Relaxed structures from a DFT study of Sb on N's site in AlN (P63mc)

They can include metastable forms, forms that only their symmetry keeps from distorting, and reference structures, such as a clean host or a free molecule. Many lattices were held, and may come from another functional. Learned potentials proposed many of the starting structures, and made any amorphous part.

A supercell with the defect (80 Al, 79 N and 1 Sb atoms), relaxed in r2SCAN:
160
Lattice="-12.4285 0 0 6.2142 -5.3817 9.9579 -1.5536 13.4542 0" pbc="T T T"
Al -12.428 1.789 0.013
Al -9.315 1.783 0.003
Al -6.221 1.801 0.022
Al -3.108 1.81 0.028
Al -7.771 4.483 0
Al -4.661 4.483 0.009
Al -6.211 7.163 0.007
Al -3.112 7.163 0.007
Al -7.773 9.869 0.02
Al -1.548 9.868 0.019
Al -12.423 12.558 0.018
Al -9.325 12.556 0.021
N -10.873 4.388 1.737
N -9.241 7.224 1.737
N -0.08 7.224 1.736
N -10.869 -0.906 1.909
N -7.77 -0.906 1.914
N -4.655 -0.887 1.892
N -1.562 -0.899 1.889
N -9.316 1.777 1.897
N -6.221 1.799 1.915
N -3.106 1.807 1.918
N 0.001 1.779 1.904
N -7.782 4.491 1.907
N -4.661 4.481 1.908
N -1.539 4.492 1.906
Al -10.875 6.279 1.862
N -6.208 7.171 1.896
N -3.114 7.173 1.896
N -10.875 9.846 1.903
N -7.763 9.873 1.908
N -4.662 9.87 1.889
N -1.557 9.871 1.906
Al -10.871 0.887 2.49
Al -7.766 0.888 2.494
Al -4.66 0.904 2.49
Al -1.56 0.891 2.482
Al -9.338 3.577 2.481
Al -6.224 3.593 2.501
Al -3.098 3.599 2.503
Al 0.019 3.58 2.483
Al -7.776 6.295 2.484
Al -4.661 6.278 2.484
Al -1.545 6.297 2.483
Al -9.311 8.957 2.487
Al -6.21 8.967 2.478
Al -3.111 8.97 2.48
Al -0.011 8.956 2.489
Al -10.875 11.642 2.498
Al -7.756 11.667 2.483
Al -4.665 11.66 2.48
Al -1.561 11.665 2.479
Sb 1.553 6.27 4.267
N -9.321 -1.81 4.394
N -6.18 -1.757 4.384
N -3.119 -1.794 4.386
N -0.023 -1.754 4.378
N -7.738 0.855 4.391
N -4.656 0.914 4.394
N -1.591 0.869 4.382
N 1.556 0.867 4.393
N -9.274 3.46 4.387
N -0.047 3.463 4.389
N -6.221 3.588 4.4
N -3.1 3.597 4.401
N -7.655 6.296 4.391
N -4.66 6.273 4.376
N -1.666 6.301 4.39
N -6.199 8.974 4.387
N -3.121 8.982 4.39
N -9.245 9.073 4.394
N -0.078 9.074 4.398
Al -7.759 -0.927 4.966
Al -4.648 -0.868 4.98
Al -1.576 -0.9 4.967
Al 1.553 -0.92 4.979
Al -9.285 1.704 4.977
Al -0.037 1.705 4.972
Al -6.213 1.794 4.977
Al -3.109 1.806 4.976
Al -7.789 4.492 4.976
Al -4.662 4.489 4.965
Al -1.532 4.497 4.977
Al -6.148 7.183 4.985
Al -3.174 7.187 4.985
Al 1.554 9.848 4.989
Al -7.711 9.934 4.974
Al -4.664 9.874 4.975
Al -1.606 9.942 4.983
Al 1.554 4.079 5.137
Al -8.987 7.375 5.14
Al -0.334 7.377 5.142
N -6.2 -3.584 6.873
N -3.107 -3.596 6.871
N -0.014 -3.572 6.888
N 3.107 -3.595 6.896
N -7.771 -0.915 6.858
N -4.655 -0.889 6.892
N -1.553 -0.905 6.858
N 1.551 -0.908 6.881
N -6.214 1.791 6.89
N -3.107 1.798 6.889
N -0.001 1.773 6.871
N 3.108 1.772 6.873
N -7.783 4.491 6.878
N -4.661 4.499 6.858
N -1.538 4.495 6.879
N -6.202 7.178 6.888
N -3.118 7.18 6.888
N 1.554 4.392 6.987
N -9.249 7.22 6.989
N -0.073 7.224 6.992
Al -6.222 -1.798 7.445
Al -3.092 -1.807 7.442
Al -7.777 0.872 7.441
Al -1.546 0.878 7.443
Al -6.215 3.608 7.432
Al -3.106 3.612 7.433
Al 1.552 6.276 7.394
Al -0.006 -1.786 7.48
Al 3.106 -1.797 7.472
Al -4.658 0.903 7.472
Al 1.553 0.885 7.471
Al -0.028 3.555 7.516
Al 3.135 3.554 7.517
Al -7.735 6.269 7.523
Al -4.66 6.28 7.483
Al -1.586 6.272 7.525
Al -6.21 8.97 7.476
Al -3.11 8.971 7.48
Al -0.012 9.011 7.529
Al 3.117 9.007 7.524
N -6.242 -1.816 9.326
N -3.076 -1.82 9.323
N -1.526 0.876 9.323
N 4.632 0.876 9.322
N -6.215 3.625 9.317
N -3.105 3.626 9.318
N 1.551 6.276 9.334
N -4.66 -4.486 9.373
N -1.548 -4.491 9.378
N 1.553 -4.461 9.409
N 4.655 -4.469 9.405
N -0.001 -1.792 9.379
N 3.105 -1.789 9.374
N -4.659 0.897 9.42
N 1.553 0.892 9.368
N -0.018 3.574 9.397
N 3.124 3.575 9.397
N -7.756 6.276 9.403
N -4.66 6.281 9.379
N -1.564 6.276 9.405
Al -4.658 -0.984 9.844
Al -6.288 1.838 9.841
Al -3.032 1.839 9.843
Al 1.553 4.486 9.94
Al 0.007 7.178 9.945
Al 3.097 7.172 9.943
Al 4.662 -0.899 9.956
Al -4.661 4.483 9.954
